Relaxed surfaces of Mg2PI (Pna21)

Miller indices refer to the conventional cell with roughly a = 7.4 Å, b = 9.1 Å, c = 7.0 Å. A slab's termination, or an adsorbate's site, needn't be the most stable one. Unless it was free, the lattice is the bulk crystal's, which may come from another functional.

A (011) slab (8 I, 16 Mg and 8 P atoms), relaxed in r2SCAN with the first 14 atoms held:
32
Lattice="7.629 0 0 0 11.3827 0 0 0 24.3295" pbc="T T F"
P 3.141 2.02 9.949
P 0.674 7.712 9.949
Mg 4.619 3.834 10.651
Mg 6.825 9.526 10.651
P 6.955 3.735 11.343
P 4.488 9.427 11.343
Mg 3.441 0.238 11.598
Mg 0.374 5.929 11.598
I 3.153 5.444 12.732
I 0.662 11.136 12.732
Mg 7.255 2.485 13.425
Mg 4.188 8.176 13.425
I 4.476 1.474 14.131
I 6.967 7.165 14.131
I 0.49 4.057 7.126
I 3.324 9.749 7.126
I 7.097 0.185 8.538
I 4.347 5.876 8.538
Mg 4.32 0.4 8.592
Mg 7.123 6.091 8.592
Mg 0.753 2.623 9.607
Mg 3.062 8.314 9.607
P 0.64 3.241 15.526
Mg 3.016 3.906 15.472
P 3.174 8.932 15.526
Mg 0.799 9.598 15.472
Mg 6.487 4.836 16.021
Mg 4.956 10.528 16.021
Mg 7.589 1.301 16.789
Mg 3.855 6.993 16.789
P 4.435 4.742 17.254
P 7.009 10.434 17.254
